Relaxed surfaces of Ta3V3C (Fd-3m)

Miller indices refer to the conventional cell with roughly a = 11.7 Å. A slab's termination, or an adsorbate's site, needn't be the most stable one. Unless it was free, the lattice is the bulk crystal's, which may come from another functional.

A (111) slab (8 C, 24 Ta and 24 V atoms), relaxed in r2SCAN with the first 39 atoms held:
56
Lattice="8.2618 0 0 -4.1309 7.1549 0 0 0 26.8388" pbc="T T F"
V 0.743 2.814 6.175
V 3.388 2.814 6.175
V 2.065 5.104 6.175
Ta 4.615 0.28 6.505
Ta 7.778 0.28 6.505
Ta 6.196 3.018 6.505
V -2.065 5.962 6.66
V 2.065 1.186 7.568
C 6.196 1.192 7.591
V -0.006 4.773 7.568
V 4.136 4.773 7.568
V 2.065 3.577 8.362
Ta -0.492 2.101 8.856
Ta 4.623 2.101 8.856
V -2.065 4.425 8.945
Ta 2.065 6.531 8.856
V -3.397 6.731 8.945
V -0.734 6.731 8.945
Ta 2.065 1.771 10.524
Ta 0.501 4.481 10.524
Ta 3.63 4.481 10.524
C 0 2.385 10.959
C 4.131 2.385 10.959
V -2.065 5.962 10.959
C 2.065 5.962 10.959
Ta 4.632 0.289 11.393
Ta 7.761 0.289 11.393
Ta 6.196 2.999 11.393
V 2.065 0.342 12.946
V -0.736 5.195 12.946
V 4.867 5.195 12.946
Ta 0.501 2.674 13.079
Ta 3.63 2.674 13.079
Ta 2.065 5.384 13.079
V 6.196 1.192 13.547
V 0 0 14.332
V 4.131 0 14.332
V -2.065 3.577 14.332
C 2.065 3.577 14.332
V -2.065 5.962 15.121
Ta 2.065 1.735 15.513
Ta 0.469 4.499 15.513
Ta 3.661 4.499 15.513
V -0.745 1.955 15.766
V 4.875 1.955 15.766
V 2.065 6.822 15.766
Ta -2.065 4.165 17.217
Ta -3.622 6.861 17.217
Ta -0.508 6.861 17.217
C 2.065 1.145 17.803
V 6.196 1.192 17.816
C -0.041 4.794 17.803
C 4.172 4.794 17.803
Ta 0.572 2.715 17.913
Ta 3.559 2.715 17.913
Ta 2.065 5.302 17.913

A (111) slab with CO added as an adsorbate (9 C, 1 O, 24 Ta and 24 V atoms), relaxed in r2SCAN with the first 38 atoms held:
58
Lattice="8.2618 0 0 -4.1309 7.1549 0 0 0 26.8388" pbc="T T F"
Ta 0.573 2.716 6.425
Ta 3.558 2.716 6.425
Ta 2.065 5.3 6.425
C 2.065 1.145 6.535
V 6.196 1.192 6.521
C -0.041 4.794 6.535
C 4.172 4.794 6.535
Ta -2.065 4.165 7.122
Ta -3.623 6.861 7.122
Ta -0.508 6.861 7.122
V -0.745 1.955 8.573
V 4.876 1.955 8.573
V 2.065 6.823 8.573
Ta 2.065 1.733 8.826
Ta 0.468 4.5 8.826
Ta 3.662 4.5 8.826
V -2.065 5.962 9.223
V 0 0 10.007
V 4.131 0 10.007
V -2.065 3.577 10.007
C 2.065 3.577 10.007
V 6.196 1.192 10.792
Ta 0.501 2.674 11.259
Ta 3.63 2.674 11.259
Ta 2.065 5.384 11.259
V 2.065 0.342 11.393
V -0.736 5.195 11.393
V 4.867 5.195 11.393
Ta 4.632 0.289 12.946
Ta 7.761 0.289 12.946
Ta 6.196 2.999 12.946
C 0 2.385 13.38
C 4.131 2.385 13.38
V -2.065 5.962 13.38
C 2.065 5.962 13.38
Ta 2.065 1.771 13.815
Ta 0.501 4.481 13.815
Ta 3.63 4.481 13.815
V -2.033 4.44 15.376
V -3.367 6.752 15.376
Ta -0.496 2.099 15.492
Ta 4.643 2.114 15.488
Ta 2.087 6.542 15.488
V -0.715 6.742 15.456
V 2.007 3.543 15.978
V 4.098 4.751 16.561
V 2.076 1.204 16.839
C 6.229 1.211 16.801
V 0.015 4.773 16.839
V -2.09 5.948 17.712
Ta 7.848 0.204 17.81
Ta 4.645 0.297 17.843
Ta 6.166 3.117 17.81
V 0.76 2.824 18.1
V 3.464 2.966 18.294
V 2.235 5.094 18.294
C 4.518 4.994 18.578
O 3.648 4.491 19.561

A (111) slab with CO added as an adsorbate (9 C, 1 O, 24 Ta and 24 V atoms), relaxed in r2SCAN with the first 38 atoms held:
58
Lattice="8.2618 0 0 -4.1309 7.1549 0 0 0 26.8388" pbc="T T F"
Ta 0.573 2.716 6.425
Ta 3.558 2.716 6.425
Ta 2.065 5.3 6.425
C 2.065 1.145 6.535
V 6.196 1.192 6.521
C -0.041 4.794 6.535
C 4.172 4.794 6.535
Ta -2.065 4.165 7.122
Ta -3.623 6.861 7.122
Ta -0.508 6.861 7.122
V -0.745 1.955 8.573
V 4.876 1.955 8.573
V 2.065 6.823 8.573
Ta 2.065 1.733 8.826
Ta 0.468 4.5 8.826
Ta 3.662 4.5 8.826
V -2.065 5.962 9.223
V 0 0 10.007
V 4.131 0 10.007
V -2.065 3.577 10.007
C 2.065 3.577 10.007
V 6.196 1.192 10.792
Ta 0.501 2.674 11.259
Ta 3.63 2.674 11.259
Ta 2.065 5.384 11.259
V 2.065 0.342 11.393
V -0.736 5.195 11.393
V 4.867 5.195 11.393
Ta 4.632 0.289 12.946
Ta 7.761 0.289 12.946
Ta 6.196 2.999 12.946
C 0 2.385 13.38
C 4.131 2.385 13.38
V -2.065 5.962 13.38
C 2.065 5.962 13.38
Ta 2.065 1.771 13.815
Ta 0.501 4.481 13.815
Ta 3.63 4.481 13.815
V -2.013 4.418 15.402
V -3.371 6.753 15.365
V -0.752 6.751 15.437
Ta -0.492 2.079 15.491
Ta 4.644 2.111 15.493
Ta 2.056 6.536 15.488
V 2.014 3.562 15.99
V 4.099 4.781 16.522
V 2.076 1.224 16.839
C 6.2 1.183 16.79
V -0.015 4.774 16.812
Ta 4.556 0.321 17.827
V -2.143 5.888 17.763
Ta 7.802 0.168 17.852
Ta 6.325 3.007 17.896
V 0.811 2.718 18.18
V 3.554 3.179 18.214
V 2.031 5.113 18.195
C 4.118 5.245 18.577
O 5.2 4.404 19.062

A (111) slab with H added as an adsorbate (8 C, 1 H, 24 Ta and 24 V atoms), relaxed in r2SCAN with the first 38 atoms held:
57
Lattice="8.2618 0 0 -4.1309 7.1549 0 0 0 26.8388" pbc="T T F"
Ta 0.573 2.716 6.425
Ta 3.558 2.716 6.425
Ta 2.065 5.3 6.425
C 2.065 1.145 6.535
V 6.196 1.192 6.521
C -0.041 4.794 6.535
C 4.172 4.794 6.535
Ta -2.065 4.165 7.122
Ta -3.623 6.861 7.122
Ta -0.508 6.861 7.122
V -0.745 1.955 8.573
V 4.876 1.955 8.573
V 2.065 6.823 8.573
Ta 2.065 1.733 8.826
Ta 0.468 4.5 8.826
Ta 3.662 4.5 8.826
V -2.065 5.962 9.223
V 0 0 10.007
V 4.131 0 10.007
V -2.065 3.577 10.007
C 2.065 3.577 10.007
V 6.196 1.192 10.792
Ta 0.501 2.674 11.259
Ta 3.63 2.674 11.259
Ta 2.065 5.384 11.259
V 2.065 0.342 11.393
V -0.736 5.195 11.393
V 4.867 5.195 11.393
Ta 4.632 0.289 12.946
Ta 7.761 0.289 12.946
Ta 6.196 2.999 12.946
C 0 2.385 13.38
C 4.131 2.385 13.38
V -2.065 5.962 13.38
C 2.065 5.962 13.38
Ta 2.065 1.771 13.815
Ta 0.501 4.481 13.815
Ta 3.63 4.481 13.815
V -2.065 4.427 15.397
V -3.396 6.73 15.397
V -0.735 6.731 15.398
Ta -0.495 2.099 15.484
Ta 4.626 2.099 15.484
Ta 2.066 6.534 15.484
V 2.065 3.577 15.972
V 2.065 1.201 16.77
C 6.197 1.193 16.753
V 0.007 4.766 16.77
V 4.124 4.766 16.77
V -2.066 5.962 17.674
Ta 4.61 0.276 17.821
Ta 7.783 0.277 17.822
Ta 6.197 3.024 17.822
V 0.772 2.831 18.2
V 3.359 2.83 18.2
V 2.065 5.072 18.2
H 2.067 3.578 19.401

A (111) slab with H added as an adsorbate (8 C, 1 H, 24 Ta and 24 V atoms), relaxed in r2SCAN with the first 38 atoms held:
57
Lattice="8.2618 0 0 -4.1309 7.1549 0 0 0 26.8388" pbc="T T F"
Ta 0.573 2.716 6.425
Ta 3.558 2.716 6.425
Ta 2.065 5.3 6.425
C 2.065 1.145 6.535
V 6.196 1.192 6.521
C -0.041 4.794 6.535
C 4.172 4.794 6.535
Ta -2.065 4.165 7.122
Ta -3.623 6.861 7.122
Ta -0.508 6.861 7.122
V -0.745 1.955 8.573
V 4.876 1.955 8.573
V 2.065 6.823 8.573
Ta 2.065 1.733 8.826
Ta 0.468 4.5 8.826
Ta 3.662 4.5 8.826
V -2.065 5.962 9.223
V 0 0 10.007
V 4.131 0 10.007
V -2.065 3.577 10.007
C 2.065 3.577 10.007
V 6.196 1.192 10.792
Ta 0.501 2.674 11.259
Ta 3.63 2.674 11.259
Ta 2.065 5.384 11.259
V 2.065 0.342 11.393
V -0.736 5.195 11.393
V 4.867 5.195 11.393
Ta 4.632 0.289 12.946
Ta 7.761 0.289 12.946
Ta 6.196 2.999 12.946
C 0 2.385 13.38
C 4.131 2.385 13.38
V -2.065 5.962 13.38
C 2.065 5.962 13.38
Ta 2.065 1.771 13.815
Ta 0.501 4.481 13.815
Ta 3.63 4.481 13.815
V -2.073 4.426 15.395
V -3.4 6.724 15.395
V -0.736 6.73 15.396
Ta -0.503 2.095 15.475
Ta 4.618 2.106 15.49
Ta 2.067 6.524 15.49
V 2.052 3.57 15.97
V 2.059 1.184 16.774
C 6.183 1.185 16.766
V -0.01 4.769 16.774
V 4.118 4.763 16.751
V -2.105 5.94 17.674
Ta 4.563 0.249 17.808
Ta 7.782 0.284 17.829
Ta 6.202 3.02 17.829
V 0.784 2.838 18.144
V 3.403 2.863 18.178
V 2.116 5.093 18.178
H -0.731 1.963 18.962

A (111) slab with OH added as an adsorbate (8 C, 1 H, 1 O, 24 Ta and 24 V atoms), relaxed in r2SCAN with the first 38 atoms held:
58
Lattice="8.2618 0 0 -4.1309 7.1549 0 0 0 26.8388" pbc="T T F"
Ta 0.573 2.716 6.425
Ta 3.558 2.716 6.425
Ta 2.065 5.3 6.425
C 2.065 1.145 6.535
V 6.196 1.192 6.521
C -0.041 4.794 6.535
C 4.172 4.794 6.535
Ta -2.065 4.165 7.122
Ta -3.623 6.861 7.122
Ta -0.508 6.861 7.122
V -0.745 1.955 8.573
V 4.876 1.955 8.573
V 2.065 6.823 8.573
Ta 2.065 1.733 8.826
Ta 0.468 4.5 8.826
Ta 3.662 4.5 8.826
V -2.065 5.962 9.223
V 0 0 10.007
V 4.131 0 10.007
V -2.065 3.577 10.007
C 2.065 3.577 10.007
V 6.196 1.192 10.792
Ta 0.501 2.674 11.259
Ta 3.63 2.674 11.259
Ta 2.065 5.384 11.259
V 2.065 0.342 11.393
V -0.736 5.195 11.393
V 4.867 5.195 11.393
Ta 4.632 0.289 12.946
Ta 7.761 0.289 12.946
Ta 6.196 2.999 12.946
C 0 2.385 13.38
C 4.131 2.385 13.38
V -2.065 5.962 13.38
C 2.065 5.962 13.38
Ta 2.065 1.771 13.815
Ta 0.501 4.481 13.815
Ta 3.63 4.481 13.815
V -2.065 4.428 15.395
V -3.394 6.73 15.395
V -0.736 6.73 15.394
Ta -0.493 2.1 15.489
Ta 4.624 2.1 15.489
Ta 2.065 6.532 15.489
V 2.065 3.577 15.976
C 6.197 1.193 16.739
V 2.069 1.189 16.77
V -0.001 4.774 16.77
V 4.132 4.771 16.768
V -2.065 5.963 17.686
Ta 4.626 0.286 17.837
Ta 7.77 0.284 17.833
Ta 6.197 3.01 17.833
V 0.726 2.804 18.169
V 3.402 2.807 18.177
V 2.066 5.121 18.177
O 2.064 3.576 19.511
H 2.047 3.567 20.474

A (111) slab with CO added as an adsorbate (9 C, 1 O, 24 Ta and 24 V atoms), relaxed in RPBE with the first 28 atoms held:
58
Lattice="8.3399 0 0 -4.17 7.2226 0 0 0 26.9506" pbc="T T F"
Ta 0.582 2.744 6.434
Ta 3.588 2.744 6.434
Ta 2.085 5.347 6.434
C 2.085 1.154 6.533
V 6.255 1.204 6.517
C -0.043 4.84 6.533
C 4.213 4.84 6.533
Ta -2.085 4.212 7.125
Ta -3.65 6.922 7.125
Ta -0.52 6.922 7.125
V -0.748 1.975 8.584
V 4.918 1.975 8.584
V 2.085 6.883 8.584
Ta 2.085 1.753 8.848
Ta 0.476 4.541 8.848
Ta 3.694 4.541 8.848
V -2.085 6.019 9.241
V 0 0 10.04
V 4.17 0 10.04
V -2.085 3.611 10.04
C 2.085 3.611 10.04
V 6.255 1.204 10.838
Ta 0.509 2.701 11.307
Ta 3.661 2.701 11.307
Ta 2.085 5.431 11.307
V 2.085 0.351 11.441
V -0.739 5.242 11.441
V 4.909 5.242 11.441
Ta 4.68 0.296 12.994
Ta 7.832 0.293 13
Ta 6.254 3.021 12.994
C 0.003 2.406 13.445
C 4.165 2.41 13.438
C 2.088 6.017 13.445
V -2.102 6.029 13.468
Ta 2.086 1.787 13.895
Ta 0.513 4.519 13.882
Ta 3.666 4.523 13.895
V -2.116 4.479 15.461
V -3.454 6.81 15.543
V -0.766 6.817 15.461
Ta -0.518 2.134 15.567
Ta 4.67 2.119 15.571
Ta 2.063 6.604 15.567
V 2.138 3.581 16.072
V 0.035 4.795 16.667
V 2.076 1.216 16.943
C 6.221 1.224 16.886
V 4.154 4.818 16.943
V -2.056 6.002 17.829
Ta 4.593 0.208 17.908
Ta 7.819 0.301 17.94
Ta 6.286 3.142 17.908
V 3.403 2.851 18.229
V 0.67 2.989 18.41
V 1.918 5.15 18.409
C -0.392 5.041 18.704
O 0.475 4.54 19.703

A (111) slab with CO added as an adsorbate (9 C, 1 O, 24 Ta and 24 V atoms), relaxed in RPBE with the first 28 atoms held:
58
Lattice="8.3399 0 0 -4.17 7.2226 0 0 0 26.9506" pbc="T T F"
Ta 0.582 2.744 6.434
Ta 3.588 2.744 6.434
Ta 2.085 5.347 6.434
C 2.085 1.154 6.533
V 6.255 1.204 6.517
C -0.043 4.84 6.533
C 4.213 4.84 6.533
Ta -2.085 4.212 7.125
Ta -3.65 6.922 7.125
Ta -0.52 6.922 7.125
V -0.748 1.975 8.584
V 4.918 1.975 8.584
V 2.085 6.883 8.584
Ta 2.085 1.753 8.848
Ta 0.476 4.541 8.848
Ta 3.694 4.541 8.848
V -2.085 6.019 9.241
V 0 0 10.04
V 4.17 0 10.04
V -2.085 3.611 10.04
C 2.085 3.611 10.04
V 6.255 1.204 10.838
Ta 0.509 2.701 11.307
Ta 3.661 2.701 11.307
Ta 2.085 5.431 11.307
V 2.085 0.351 11.441
V -0.739 5.242 11.441
V 4.909 5.242 11.441
Ta 4.683 0.295 12.999
Ta 7.829 0.298 12.994
Ta 6.251 3.027 12.999
C 0 2.416 13.44
C 4.171 2.413 13.449
C 2.087 6.016 13.444
V -2.082 6.001 13.468
Ta 2.086 1.792 13.865
Ta 0.504 4.531 13.893
Ta 3.664 4.526 13.903
V -2.103 4.463 15.528
V -3.441 6.765 15.45
V -0.707 6.763 15.485
Ta -0.507 2.122 15.562
Ta 4.667 2.098 15.575
Ta 2.102 6.608 15.576
V 2.072 3.668 16.08
V 2.061 1.232 16.614
C 6.267 1.201 16.876
V -0.006 4.833 16.92
V 4.148 4.795 16.945
Ta 6.196 3.067 17.924
V -2.067 6.118 17.861
Ta 4.718 0.201 18.003
Ta 7.965 0.325 17.958
V 3.187 2.538 18.337
V 0.728 2.85 18.313
V 2.172 5.166 18.306
C 1.687 0.967 18.682
O 2.941 0.472 19.244

A (111) slab with H added as an adsorbate (8 C, 1 H, 24 Ta and 24 V atoms), relaxed in RPBE with the first 28 atoms held:
57
Lattice="8.3399 0 0 -4.17 7.2226 0 0 0 26.9506" pbc="T T F"
Ta 0.582 2.744 6.434
Ta 3.588 2.744 6.434
Ta 2.085 5.347 6.434
C 2.085 1.154 6.533
V 6.255 1.204 6.517
C -0.043 4.84 6.533
C 4.213 4.84 6.533
Ta -2.085 4.212 7.125
Ta -3.65 6.922 7.125
Ta -0.52 6.922 7.125
V -0.748 1.975 8.584
V 4.918 1.975 8.584
V 2.085 6.883 8.584
Ta 2.085 1.753 8.848
Ta 0.476 4.541 8.848
Ta 3.694 4.541 8.848
V -2.085 6.019 9.241
V 0 0 10.04
V 4.17 0 10.04
V -2.085 3.611 10.04
C 2.085 3.611 10.04
V 6.255 1.204 10.838
Ta 0.509 2.701 11.307
Ta 3.661 2.701 11.307
Ta 2.085 5.431 11.307
V 2.085 0.351 11.441
V -0.739 5.242 11.441
V 4.909 5.242 11.441
Ta 4.68 0.295 12.999
Ta 7.829 0.294 12.999
Ta 6.254 3.022 12.999
C 0.003 2.41 13.437
C 4.165 2.41 13.437
C 2.084 6.013 13.437
V -2.085 6.019 13.471
Ta 2.084 1.789 13.893
Ta 0.506 4.522 13.893
Ta 3.663 4.522 13.893
V -2.086 4.463 15.486
V -3.433 6.796 15.486
V -0.739 6.796 15.487
Ta -0.503 2.117 15.561
Ta 4.67 2.117 15.561
Ta 2.084 6.597 15.561
V 2.084 3.611 16.062
C 6.253 1.203 16.832
V 2.083 1.215 16.876
V 0.008 4.808 16.876
V 4.16 4.809 16.877
V -2.086 6.018 17.79
Ta 4.658 0.282 17.921
Ta 7.849 0.282 17.921
Ta 6.253 3.045 17.921
V 0.764 2.849 18.314
V 3.404 2.849 18.313
V 2.084 5.134 18.313
H 2.084 3.611 19.513

A (111) slab with H added as an adsorbate (8 C, 1 H, 24 Ta and 24 V atoms), relaxed in RPBE with the first 28 atoms held:
57
Lattice="8.3399 0 0 -4.17 7.2226 0 0 0 26.9506" pbc="T T F"
Ta 0.582 2.744 6.434
Ta 3.588 2.744 6.434
Ta 2.085 5.347 6.434
C 2.085 1.154 6.533
V 6.255 1.204 6.517
C -0.043 4.84 6.533
C 4.213 4.84 6.533
Ta -2.085 4.212 7.125
Ta -3.65 6.922 7.125
Ta -0.52 6.922 7.125
V -0.748 1.975 8.584
V 4.918 1.975 8.584
V 2.085 6.883 8.584
Ta 2.085 1.753 8.848
Ta 0.476 4.541 8.848
Ta 3.694 4.541 8.848
V -2.085 6.019 9.241
V 0 0 10.04
V 4.17 0 10.04
V -2.085 3.611 10.04
C 2.085 3.611 10.04
V 6.255 1.204 10.838
Ta 0.509 2.701 11.307
Ta 3.661 2.701 11.307
Ta 2.085 5.431 11.307
V 2.085 0.351 11.441
V -0.739 5.242 11.441
V 4.909 5.242 11.441
Ta 4.682 0.295 12.997
Ta 7.829 0.293 12.998
Ta 6.253 3.023 12.998
C 0.003 2.409 13.439
C 4.166 2.408 13.44
C 2.083 6.015 13.44
V -2.081 6.021 13.47
Ta 2.086 1.79 13.891
Ta 0.508 4.523 13.891
Ta 3.662 4.522 13.893
V -2.091 4.464 15.483
V -3.435 6.791 15.483
V -0.736 6.798 15.487
Ta -0.507 2.115 15.554
Ta 4.666 2.126 15.567
Ta 2.089 6.589 15.567
V 2.075 3.605 16.063
C 6.244 1.197 16.848
V 2.079 1.201 16.88
V -0.005 4.811 16.88
V 4.155 4.807 16.86
V -2.124 5.996 17.789
Ta 4.616 0.258 17.907
Ta 7.85 0.285 17.926
Ta 6.257 3.044 17.926
V 0.789 2.863 18.27
V 3.435 2.882 18.305
V 2.128 5.145 18.305
H -0.751 1.974 19.074

A (111) slab with OH added as an adsorbate (8 C, 1 H, 1 O, 24 Ta and 24 V atoms), relaxed in RPBE with the first 28 atoms held:
58
Lattice="8.3399 0 0 -4.17 7.2226 0 0 0 26.9506" pbc="T T F"
Ta 0.582 2.744 6.434
Ta 3.588 2.744 6.434
Ta 2.085 5.347 6.434
C 2.085 1.154 6.533
V 6.255 1.204 6.517
C -0.043 4.84 6.533
C 4.213 4.84 6.533
Ta -2.085 4.212 7.125
Ta -3.65 6.922 7.125
Ta -0.52 6.922 7.125
V -0.748 1.975 8.584
V 4.918 1.975 8.584
V 2.085 6.883 8.584
Ta 2.085 1.753 8.848
Ta 0.476 4.541 8.848
Ta 3.694 4.541 8.848
V -2.085 6.019 9.241
V 0 0 10.04
V 4.17 0 10.04
V -2.085 3.611 10.04
C 2.085 3.611 10.04
V 6.255 1.204 10.838
Ta 0.509 2.701 11.307
Ta 3.661 2.701 11.307
Ta 2.085 5.431 11.307
V 2.085 0.351 11.441
V -0.739 5.242 11.441
V 4.909 5.242 11.441
Ta 4.681 0.296 13
Ta 7.829 0.296 13
Ta 6.255 3.021 13
C 0.005 2.411 13.437
C 4.165 2.411 13.437
C 2.085 6.014 13.437
V -2.085 6.02 13.468
Ta 2.085 1.791 13.894
Ta 0.508 4.523 13.894
Ta 3.662 4.523 13.894
V -2.085 4.467 15.48
V -3.43 6.797 15.482
V -0.74 6.797 15.482
Ta -0.499 2.121 15.566
Ta 4.669 2.121 15.566
Ta 2.085 6.597 15.565
V 2.085 3.614 16.069
C 6.255 1.205 16.816
V 2.085 1.209 16.877
V 0.001 4.816 16.875
V 4.169 4.816 16.875
V -2.085 6.021 17.799
Ta 4.676 0.294 17.934
Ta 7.834 0.294 17.934
Ta 6.255 3.03 17.934
V 0.724 2.831 18.296
V 3.446 2.831 18.296
V 2.085 5.19 18.295
O 2.085 3.626 19.662
H 2.085 3.633 20.635

A (111) slab with OH added as an adsorbate (8 C, 1 H, 1 O, 24 Ta and 24 V atoms), relaxed in RPBE with the first 28 atoms held:
58
Lattice="8.3399 0 0 -4.17 7.2226 0 0 0 26.9506" pbc="T T F"
Ta 0.582 2.744 6.434
Ta 3.588 2.744 6.434
Ta 2.085 5.347 6.434
C 2.085 1.154 6.533
V 6.255 1.204 6.517
C -0.043 4.84 6.533
C 4.213 4.84 6.533
Ta -2.085 4.212 7.125
Ta -3.65 6.922 7.125
Ta -0.52 6.922 7.125
V -0.748 1.975 8.584
V 4.918 1.975 8.584
V 2.085 6.883 8.584
Ta 2.085 1.753 8.848
Ta 0.476 4.541 8.848
Ta 3.694 4.541 8.848
V -2.085 6.019 9.241
V 0 0 10.04
V 4.17 0 10.04
V -2.085 3.611 10.04
C 2.085 3.611 10.04
V 6.255 1.204 10.838
Ta 0.509 2.701 11.307
Ta 3.661 2.701 11.307
Ta 2.085 5.431 11.307
V 2.085 0.351 11.441
V -0.739 5.242 11.441
V 4.909 5.242 11.441
Ta 4.682 0.296 12.996
Ta 7.827 0.295 12.998
Ta 6.254 3.02 12.998
C 0.001 2.408 13.444
C 4.165 2.408 13.44
C 2.082 6.015 13.44
V -2.086 6.019 13.466
Ta 2.084 1.788 13.894
Ta 0.505 4.523 13.894
Ta 3.66 4.521 13.887
V -2.097 4.463 15.479
V -3.437 6.789 15.479
V -0.743 6.793 15.471
Ta -0.498 2.121 15.569
Ta 4.663 2.119 15.567
Ta 2.082 6.591 15.567
V 2.087 3.613 16.061
V 2.082 1.204 16.871
C 6.243 1.198 16.853
V -0.002 4.813 16.871
V 4.154 4.808 16.855
V -2.133 5.993 17.767
Ta 4.59 0.238 17.899
Ta 7.846 0.299 17.947
Ta 6.259 3.036 17.945
V 0.848 2.906 18.29
V 3.47 2.881 18.29
V 2.157 5.177 18.291
O -0.666 2.025 19.406
H -0.827 1.932 20.358

A (111) slab (8 C, 24 Ta and 24 V atoms), relaxed in RPBE with the first 28 atoms held:
56
Lattice="8.3399 0 0 -4.17 7.2226 0 0 0 26.9506" pbc="T T F"
Ta 0.582 2.744 6.434
Ta 3.588 2.744 6.434
Ta 2.085 5.347 6.434
C 2.085 1.154 6.533
V 6.255 1.204 6.517
C -0.043 4.84 6.533
C 4.213 4.84 6.533
Ta -2.085 4.212 7.125
Ta -3.65 6.922 7.125
Ta -0.52 6.922 7.125
V -0.748 1.975 8.584
V 4.918 1.975 8.584
V 2.085 6.883 8.584
Ta 2.085 1.753 8.848
Ta 0.476 4.541 8.848
Ta 3.694 4.541 8.848
V -2.085 6.019 9.241
V 0 0 10.04
V 4.17 0 10.04
V -2.085 3.611 10.04
C 2.085 3.611 10.04
V 6.255 1.204 10.838
Ta 0.509 2.701 11.307
Ta 3.661 2.701 11.307
Ta 2.085 5.431 11.307
V 2.085 0.351 11.441
V -0.739 5.242 11.441
V 4.909 5.242 11.441
Ta 4.68 0.294 12.999
Ta 7.83 0.294 12.999
Ta 6.255 3.023 12.999
C 0.004 2.41 13.438
C 4.166 2.41 13.438
C 2.085 6.014 13.438
V -2.085 6.019 13.471
Ta 2.085 1.79 13.893
Ta 0.507 4.522 13.893
Ta 3.663 4.522 13.893
V -2.085 4.462 15.485
V -3.434 6.797 15.485
V -0.736 6.797 15.485
Ta -0.499 2.119 15.56
Ta 4.669 2.119 15.56
Ta 2.085 6.595 15.56
V 2.085 3.611 16.067
C 6.255 1.203 16.831
V 2.085 1.202 16.878
V -0.001 4.816 16.878
V 4.171 4.816 16.878
V -2.085 6.019 17.795
Ta 4.662 0.284 17.928
Ta 7.848 0.284 17.928
Ta 6.255 3.043 17.927
V 0.745 2.838 18.29
V 3.425 2.838 18.29
V 2.085 5.158 18.291

A (111) slab (8 C, 24 Ta and 24 V atoms), relaxed in RPBE with the first 22 atoms held:
56
Lattice="8.3399 0 0 -4.17 7.2226 0 0 0 26.9506" pbc="T T F"
V -2.085 6.019 10.493
V 0 0 11.29
V 4.17 0 11.29
V -2.085 3.611 11.29
C 2.085 3.611 11.29
V 6.255 1.204 12.088
Ta 0.509 2.701 12.557
Ta 3.661 2.701 12.557
Ta 2.085 5.431 12.557
V 2.085 0.351 12.691
V -0.739 5.242 12.691
V 4.909 5.242 12.691
Ta 4.679 0.294 14.26
Ta 7.831 0.294 14.26
Ta 6.255 3.024 14.26
C 0 2.408 14.695
C 4.17 2.408 14.695
V -2.085 6.019 14.695
C 2.085 6.019 14.695
Ta 2.085 1.791 15.131
Ta 0.509 4.521 15.131
Ta 3.661 4.521 15.131
Ta 0.582 2.743 7.684
Ta 3.588 2.743 7.684
Ta 2.085 5.347 7.684
C 2.085 1.154 7.784
V 6.255 1.204 7.766
C -0.043 4.84 7.784
C 4.213 4.84 7.784
Ta -2.085 4.212 8.375
Ta -3.65 6.922 8.375
Ta -0.52 6.922 8.375
V -0.749 1.975 9.835
V 4.919 1.975 9.835
V 2.085 6.883 9.835
Ta 2.085 1.753 10.099
Ta 0.476 4.54 10.099
Ta 3.694 4.54 10.099
V -2.085 4.466 16.728
V -3.43 6.795 16.728
V -0.74 6.795 16.728
Ta -0.497 2.121 16.814
Ta 4.667 2.121 16.814
Ta 2.085 6.592 16.814
V 2.085 3.611 17.315
V 2.085 1.203 18.123
C 6.255 1.204 18.081
V 0 4.815 18.123
V 4.17 4.815 18.123
V -2.085 6.019 19.038
Ta 4.663 0.284 19.181
Ta 7.847 0.284 19.181
Ta 6.255 3.042 19.181
V 0.743 2.836 19.535
V 3.427 2.836 19.535
V 2.085 5.161 19.535

A (111) slab with H added as an adsorbate (8 C, 1 H, 24 Ta and 24 V atoms), relaxed in RPBE with the first 38 atoms held:
57
Lattice="8.3399 0 0 -4.17 7.2226 0 0 0 26.9506" pbc="T T F"
Ta 0.582 2.743 6.434
Ta 3.588 2.743 6.434
Ta 2.085 5.347 6.434
C 2.085 1.154 6.534
V 6.255 1.204 6.516
C -0.043 4.84 6.534
C 4.213 4.84 6.534
Ta -2.085 4.212 7.125
Ta -3.65 6.922 7.125
Ta -0.52 6.922 7.125
V -0.749 1.975 8.585
V 4.919 1.975 8.585
V 2.085 6.883 8.585
Ta 2.085 1.753 8.849
Ta 0.476 4.54 8.849
Ta 3.694 4.54 8.849
V -2.085 6.019 9.243
V 0 0 10.04
V 4.17 0 10.04
V -2.085 3.611 10.04
C 2.085 3.611 10.04
V 6.255 1.204 10.838
Ta 0.509 2.701 11.307
Ta 3.661 2.701 11.307
Ta 2.085 5.431 11.307
V 2.085 0.351 11.441
V -0.739 5.242 11.441
V 4.909 5.242 11.441
Ta 4.679 0.294 13.01
Ta 7.831 0.294 13.01
Ta 6.255 3.024 13.01
C 0 2.408 13.445
C 4.17 2.408 13.445
V -2.085 6.019 13.445
C 2.085 6.019 13.445
Ta 2.085 1.791 13.881
Ta 0.509 4.521 13.881
Ta 3.661 4.521 13.881
V -2.085 4.467 15.482
V -3.429 6.795 15.482
V -0.741 6.795 15.482
Ta -0.501 2.118 15.566
Ta 4.671 2.118 15.565
Ta 2.085 6.597 15.565
V 2.085 3.611 16.06
C 6.255 1.204 16.834
V 2.085 1.214 16.875
V 0.009 4.81 16.875
V 4.161 4.81 16.875
V -2.085 6.019 17.79
Ta 4.661 0.284 17.925
Ta 7.848 0.283 17.925
Ta 6.254 3.044 17.925
V 0.766 2.85 18.313
V 3.403 2.85 18.314
V 2.085 5.133 18.314
H 2.084 3.611 19.509
